Relaxed structures from a DFT study of an O vacancy near the interface of SiO2 on Si3N4

They can include metastable forms and reference structures, such as a clean host or a free molecule. Learned potentials proposed many of the starting structures, and made any amorphous part.

A periodic cell (H22N162O149Si194, charge +1, net moment 1 μB), relaxed in HSE06:
527
Lattice="11.3 11.3 0 -11.3 11.3 0 0.0291 0.0511 25.4063" pbc="T T T"
O -5.009 10.145 0.139
O 6.318 10.156 0.147
Si -4.433 8.629 0.246
Si 6.841 8.627 0.251
Si -8.106 9.713 0.313
Si 3.216 9.736 0.31
O 10.475 10.55 0.335
O -0.802 10.592 0.326
N 1.764 17.745 0.344
O -2.288 5.904 0.362
N 1.801 6.48 0.354
N -0.579 7.873 0.437
N -0.632 19.108 0.394
Si -1.659 2.269 0.696
Si -1.65 13.558 0.699
O 5.026 5.927 0.77
N -7.126 8.359 0.823
N 4.204 8.374 0.812
O 4.995 17.216 0.792
N 1.682 9.269 0.883
N 1.643 20.537 0.875
O -0.208 2.959 0.955
O -0.204 14.261 0.952
Si 1.161 2.033 1.057
N -7.541 11.133 1.088
N 3.782 11.149 1.091
Si 1.163 13.325 1.063
Si -5.15 16.124 1.109
Si 6.138 16.1 1.083
N -2.993 3.106 1.298
Si 3.489 3.846 1.325
Si -5.803 10.913 1.279
Si 5.512 10.919 1.289
N -2.983 14.415 1.288
Si 3.492 15.127 1.325
Si -1.289 6.62 1.412
Si -1.232 17.999 1.548
N -5.039 12.348 1.608
N 6.275 12.342 1.626
O -8.727 13.848 1.663
O 2.564 13.843 1.681
N -6.19 14.841 1.727
N 5.098 14.816 1.728
N -4.679 7.967 1.829
N 6.623 7.968 1.839
N -2.033 12.184 1.822
N 9.268 12.179 1.817
Si -0.677 11.129 1.883
Si 10.618 11.134 1.883
N -0.092 5.515 2.008
Si 1.527 6.14 1.974
N -0.119 16.809 2.024
Si 1.539 17.427 1.972
Si -3.527 12.904 2.06
Si 7.782 12.908 2.077
N 0.686 0.88 2.201
N 0.678 12.186 2.213
N 2.722 4.969 2.338
N 2.714 16.257 2.335
N -4.185 5.288 2.43
Si -6.27 8.421 2.379
Si 5.025 8.424 2.385
N -4.115 16.613 2.406
Si 1.307 9.197 2.579
Si 1.299 20.489 2.581
Si -5.779 13.463 2.721
Si 5.526 13.46 2.73
Si -3.26 3.902 2.811
N -6.098 10.064 2.797
N 5.206 10.061 2.803
Si -3.243 15.191 2.81
N -2.15 7.114 2.896
H -1.027 9.059 2.949
N -0.315 9.776 2.853
Si -7.549 11.021 2.884
Si 3.757 11.027 2.889
N -2.151 18.457 2.945
N -0.316 21.077 2.851
Si -3.905 6.929 2.955
Si -3.914 18.252 2.981
H -1.044 20.404 3.05
N 1.48 7.548 3.084
N 1.45 18.832 3.074
N -4.219 13.856 3.399
N 7.082 13.852 3.414
Si -0.317 4.619 3.46
H 3.603 6.911 3.484
N -8.918 10.173 3.509
N 2.386 10.187 3.513
Si -0.317 15.904 3.493
H 3.645 18.164 3.467
N -6.992 12.573 3.624
N 4.311 12.57 3.634
N 0.879 3.419 3.732
N -1.805 3.847 3.745
N -6.903 7.495 3.693
N 4.408 7.481 3.691
N 0.881 14.718 3.741
Si 0.71 1.688 3.822
Si 2.381 4.237 3.848
Si 0.71 12.983 3.831
N -1.807 15.146 3.759
Si 2.388 15.53 3.85
H -1.56 1.891 4.114
H -1.574 13.162 4.1
N -0.835 1.268 4.434
N -0.835 12.572 4.445
Si -1.647 6.718 4.532
N -0.141 5.996 4.643
N -4.478 7.383 4.577
N 6.818 7.382 4.593
Si -1.64 18.004 4.591
N 2.412 5.664 4.73
Si 1.341 6.916 4.73
N 2.42 16.961 4.723
N -0.134 17.288 4.652
Si 1.353 18.213 4.733
N -9.336 12.432 4.889
N 1.962 12.437 4.9
N 3.43 3.522 4.992
N 3.433 14.82 4.995
N -2.869 5.556 5.103
Si -9.409 10.709 5.1
Si 1.893 10.712 5.104
Si -7.776 13.159 5.104
Si 3.527 13.156 5.109
N -2.87 16.854 5.12
Si -6.057 7.207 5.161
Si 5.231 7.202 5.172
H -3.894 13.754 5.213
H 7.421 13.76 5.203
Si -2.273 4.026 5.463
Si -2.281 15.315 5.477
N 0.326 10.407 5.672
N 0.323 21.704 5.668
N -2.037 7.776 5.843
Si -1.018 11.6 5.781
Si 10.28 11.603 5.776
Si -3.517 6.849 5.919
Si -3.526 18.147 5.939
N -2.04 19.069 5.873
Si 3.302 4.984 5.962
N 4.865 5.658 6.02
N -3.247 14.007 5.966
N 8.066 14.01 5.961
Si 3.31 16.285 5.962
N 4.867 16.963 6.015
N 1.857 7.691 6.215
N -8.231 10.135 6.236
N 3.07 10.136 6.241
N 1.858 18.991 6.211
N -2.382 10.676 6.271
N 8.918 10.674 6.272
H -0.47 5.024 6.383
H -5.751 10.664 6.417
H 5.549 10.663 6.424
H -0.45 16.29 6.387
N -6.238 8.272 6.553
N 5.057 8.27 6.558
N -1.139 4.318 6.665
N -7.125 12.827 6.678
N 4.177 12.827 6.683
N -1.137 15.603 6.667
Si -7.944 8.518 6.799
Si 3.348 8.519 6.805
Si -2.008 9.08 6.893
Si -2.009 20.386 6.912
Si -7.022 11.125 6.968
Si 4.278 11.125 6.974
N -0.569 0.847 7.308
N -0.57 12.146 7.314
N 2.28 5.163 7.371
N -4.3 6.551 7.391
Si 0.352 10.633 7.381
N 2.278 16.463 7.365
Si -5.517 16.564 7.439
Si 5.792 16.568 7.429
N -4.309 17.849 7.404
Si 0.352 21.936 7.377
Si -3.838 13.781 7.561
Si 7.468 13.787 7.55
N 6.062 14.84 7.645
Si 1.828 6.785 7.746
N -3.609 9.156 7.732
N 7.685 9.159 7.736
Si -3.324 10.89 7.746
Si 7.971 10.896 7.744
N -5.242 14.837 7.651
Si 1.832 18.085 7.745
Si -4.974 8.13 7.851
Si 6.318 8.134 7.858
N -0.544 9.278 7.948
N -4.51 12.163 7.914
N 6.789 12.169 7.911
N -0.542 20.581 7.95
N -9.671 11.504 8.135
N 1.63 11.504 8.138
Si -6.629 13.839 8.086
Si 4.678 13.843 8.086
N 0.582 3.154 8.268
Si -1.05 3.794 8.251
N 3.163 7.685 8.328
N 0.584 14.453 8.27
Si -1.049 15.087 8.258
N 3.167 18.985 8.323
Si 0.529 1.491 8.408
Si 0.531 12.789 8.41
N -2.373 2.71 8.503
N -2.376 14.007 8.508
Si 1.954 4.059 8.631
Si 1.957 15.359 8.629
N -7.09 10.838 8.693
N 4.211 10.84 8.698
N 4.903 16.839 8.844
N 4.897 5.537 8.853
N 0.581 6.945 8.939
N -8.038 14.38 8.877
N 3.265 14.383 8.875
N 0.582 18.246 8.936
N -2.426 11.156 9.183
N 8.873 11.159 9.179
Si -5.642 11.663 9.233
Si 5.659 11.667 9.234
Si 0.237 8.599 9.299
Si 0.242 19.9 9.299
Si 4.295 7.012 9.444
Si -8.711 10.967 9.428
Si 2.589 10.967 9.432
Si 4.301 18.312 9.44
N -5.681 8.142 9.46
N 5.614 8.143 9.464
N -1.081 4.855 9.595
Si -1.893 12.749 9.581
Si 9.407 12.753 9.578
N -1.079 16.155 9.595
H -6.036 16.276 9.612
H 5.273 16.278 9.603
N -6.211 13.151 9.703
N 5.092 13.156 9.704
N 1.688 9.545 9.86
N 1.691 20.844 9.859
N -0.214 1.258 9.963
N -0.213 12.559 9.966
H -1.923 4.822 10.148
H -1.921 16.125 10.149
N 1.709 4.829 10.161
Si 0.246 5.737 10.206
N 1.712 16.131 10.158
Si 0.249 17.038 10.203
N -4.834 10.643 10.29
N 6.466 10.644 10.289
Si -7.74 13.592 10.413
Si 3.562 13.594 10.412
Si -3.251 11.174 10.674
Si 8.05 11.176 10.671
N -8.896 12.29 10.659
N 2.405 12.293 10.661
Si -5.428 9.134 10.841
Si 5.869 9.137 10.842
N -0.395 8.678 10.889
N -0.392 19.977 10.888
N 3.863 6.489 11.033
H -2.501 7.038 11.038
N -2.861 12.87 10.974
N 8.44 12.872 10.972
N 3.866 17.79 11.029
H -2.497 18.336 11.035
Si 2.926 5.019 11.349
Si 2.93 16.321 11.346
Si 0.649 0.853 11.365
Si 0.65 12.154 11.368
Si 1.174 9.207 11.46
Si 1.176 20.508 11.46
N -7.632 14.773 11.705
N 3.671 14.775 11.703
N -0.13 6.251 11.839
Si -1.327 7.535 11.768
N -0.127 17.551 11.837
Si -1.325 18.834 11.766
O -4.245 8.741 11.915
O 7.053 8.742 11.913
N -6.823 9.167 11.907
N 4.474 9.168 11.908
N -2.591 10.753 12.226
N 8.71 10.754 12.223
Si -7.531 7.634 12.313
Si 3.765 7.635 12.315
N -10.348 10.672 12.267
N 0.952 10.673 12.268
N 2.04 8.013 12.394
N 2.043 19.313 12.393
Si -2.216 12.465 12.485
Si 9.086 12.467 12.483
N -0.51 1.589 12.586
N -0.512 12.887 12.588
O 2.233 5.416 12.776
O 2.237 16.717 12.773
Si 1.155 6.616 12.932
O -5.698 16.038 12.93
O 5.606 16.04 12.932
Si 1.158 17.916 12.93
Si -3.856 9.934 12.995
Si 7.444 9.936 12.992
N -5.205 11.059 13.023
N 6.095 11.059 13.022
Si -6.772 14.832 13.249
Si 4.532 14.834 13.246
N -1.688 8.164 13.317
Si -6.68 10.239 13.306
Si 4.618 10.24 13.306
N -1.687 19.462 13.315
H -1.117 8.978 13.518
O -8.028 11.12 13.503
O 3.271 11.121 13.507
H -1.119 20.277 13.517
O -5.888 13.539 13.581
O 5.414 13.539 13.577
N -6.64 7.054 13.748
N 4.658 7.053 13.748
O -3.256 12.937 13.663
O 8.045 12.937 13.66
Si -9.588 10.746 13.787
Si 1.711 10.745 13.789
Si -5.288 5.963 13.912
O -3.841 6.753 13.892
Si -4.787 12.443 13.945
Si 6.514 12.444 13.942
Si -5.29 17.262 13.908
O -3.844 18.051 13.886
Si 0.12 1.882 14.125
Si 0.118 13.178 14.128
O 1.18 3.089 14.195
O 1.182 14.382 14.19
O 0.844 6.888 14.511
Si -2.885 7.942 14.518
O 0.844 18.188 14.508
Si -2.888 19.24 14.512
O 3.598 3.73 14.606
N -3.727 9.442 14.644
N 7.575 9.442 14.639
O -10.36 11.872 14.61
O 0.935 11.868 14.614
O 3.599 15.03 14.602
O 1.526 9.428 14.672
O 1.523 20.729 14.67
N -6.445 9.549 14.89
N 4.855 9.547 14.888
O -1.046 2.148 15.188
Si -6.776 7.922 15.237
Si 4.524 7.921 15.237
O -1.046 13.449 15.193
O -5.102 5.165 15.321
O -5.101 16.463 15.317
Si 2.243 3.295 15.414
Si 2.246 14.59 15.408
Si 1.54 8.025 15.454
O -4.902 11.832 15.458
O 6.399 11.832 15.455
Si 1.539 19.326 15.451
Si -5.009 10.194 15.622
Si 6.292 10.194 15.615
O 3.058 7.632 15.826
O 3.057 18.933 15.825
O -2.182 7.768 15.959
O -2.188 19.062 15.955
O -8.88 13.184 16.248
O 2.424 13.182 16.243
O -5.659 7.407 16.321
O 5.641 7.403 16.321
O 1.535 4.376 16.448
O 1.533 15.672 16.437
Si -4.962 5.978 16.707
Si -4.965 17.273 16.704
Si -1.053 1.991 16.788
O -0.789 5.809 16.837
Si -1.052 13.289 16.792
O -0.79 17.106 16.834
O 0.833 8.249 16.88
O 0.83 19.548 16.876
Si -1.997 6.8 17.235
O -5.137 9.973 17.235
O 6.165 9.97 17.227
O -2.536 12.846 17.173
O 8.758 12.854 17.16
Si -2.001 18.093 17.229
O 0.091 0.971 17.271
O -3.47 6.107 17.329
O 0.094 12.272 17.273
O -3.473 17.398 17.328
Si 0.217 4.673 17.39
Si -9.604 12.205 17.373
Si 1.699 12.205 17.372
Si 0.219 15.969 17.38
O -0.716 3.375 17.509
O -9.329 10.583 17.488
O 1.974 10.584 17.488
O -0.717 14.674 17.512
O -5.823 16.434 17.743
O 5.481 16.443 17.749
Si 1.226 9.26 18.097
Si 1.223 20.559 18.093
O -6.608 14.1 18.385
O 4.692 14.11 18.378
Si 7.982 13.096 18.542
Si -5.454 10.775 18.612
Si 5.841 10.782 18.595
Si -3.318 13.093 18.551
O -4.015 14.555 18.59
O 7.285 14.557 18.591
O -1.644 7.524 18.657
O -0.199 9.701 18.736
O 4.39 11.478 18.735
O -4.449 12.001 18.715
O 6.849 12.005 18.703
O -9.026 12.875 18.733
O 2.275 12.882 18.73
Si -5.488 15.217 18.731
Si 5.815 15.223 18.734
O -1.65 18.818 18.652
O -0.202 20.997 18.736
O -6.906 11.469 18.759
O 0.602 5.084 18.89
O 0.619 16.381 18.877
Si -7.462 12.946 19.133
Si 3.84 12.953 19.122
O 2.106 8.41 19.192
O 2.101 19.707 19.189
Si -1.318 8.853 19.544
Si -1.327 20.15 19.534
O -2.25 12.818 19.726
O 9.057 12.805 19.706
O -2.73 9.59 19.788
O 8.56 9.589 19.771
O -5.258 9.842 19.93
O 6.03 9.85 19.914
O 3.852 6.583 20.223
O -5.545 15.934 20.173
O 5.752 15.933 20.178
O 3.844 17.873 20.214
Si 0.746 4.973 20.489
Si 2.51 7.481 20.474
Si 0.765 16.264 20.472
Si 2.508 18.774 20.466
O 1.848 3.817 20.731
O -7.372 13.409 20.677
O 3.94 13.405 20.67
O 1.857 15.103 20.726
Si 7.361 9.87 20.835
O 1.324 6.443 20.91
Si -3.929 9.85 20.859
O 1.32 17.736 20.905
O -0.713 20.044 21.048
Si 4.847 5.615 21.076
O -0.691 8.755 21.053
Si 4.848 16.919 21.079
Si -2.334 12.293 21.25
Si 8.964 12.303 21.237
O -0.639 4.554 21.28
O -0.625 15.836 21.26
Si 3.141 3.244 21.509
O -3.637 11.334 21.504
O 7.655 11.345 21.483
Si 3.155 14.539 21.505
O -1.066 11.37 21.625
O 10.219 11.361 21.622
O 2.872 8.463 21.724
O 2.856 19.752 21.723
O -2.337 2.418 22.028
O 4.007 4.542 21.959
O -5.509 6.54 21.987
O 5.817 6.517 21.988
O -4.038 8.72 22.017
O 7.244 8.744 22.002
O -2.329 13.717 22.049
O 4.003 15.844 21.96
Si -0.466 9.961 22.14
Si -0.486 21.253 22.131
Si -1.256 3.562 22.447
O 1.11 10.269 22.38
Si -1.215 14.839 22.42
O 1.087 21.551 22.385
O -8.633 13.77 22.82
O 2.685 13.757 22.816
Si -4.492 7.41 22.878
Si 6.79 7.446 22.859
O -0.016 2.69 22.986
Si 2.181 9.211 22.966
O 0.007 13.973 22.985
Si 2.16 20.492 22.963
O -3.212 6.496 23.284
O -3.178 17.853 23.251
O -1.174 9.461 23.501
O -1.204 20.742 23.491
Si 1.403 2.942 23.673
O -1.969 4.339 23.681
Si 1.428 14.23 23.674
O -1.911 15.668 23.666
O 1.456 15.909 23.743
O 1.448 4.619 23.761
O 1.275 8.15 23.799
O 1.24 19.426 23.787
O 3.67 6.549 24.008
O 3.665 17.85 24.023
O -8.114 9.805 24.071
O 3.218 9.827 24.066
Si -2.947 16.685 24.328
Si -2.965 5.369 24.433
N -5.193 7.789 24.399
N 6.104 7.791 24.386
Si 2.533 5.508 24.586
Si 2.542 16.791 24.578
H -1.743 1.839 24.728
H -1.744 13.149 24.725
O 1.492 1.89 24.903
O 1.502 13.186 24.91
O -4.372 4.768 25.021
Si -6.594 7.165 25.143
Si 4.695 7.173 25.127
Si -1.342 9.27 25.09
O -4.271 16.149 25.066
Si -1.38 20.561 25.073
O 3.369 4.253 25.185
O 3.353 15.528 25.185
Si 1.075 7.995 25.389
O 8.423 8.821 25.363
O -2.86 8.896 25.367
Si 1.059 19.261 25.372
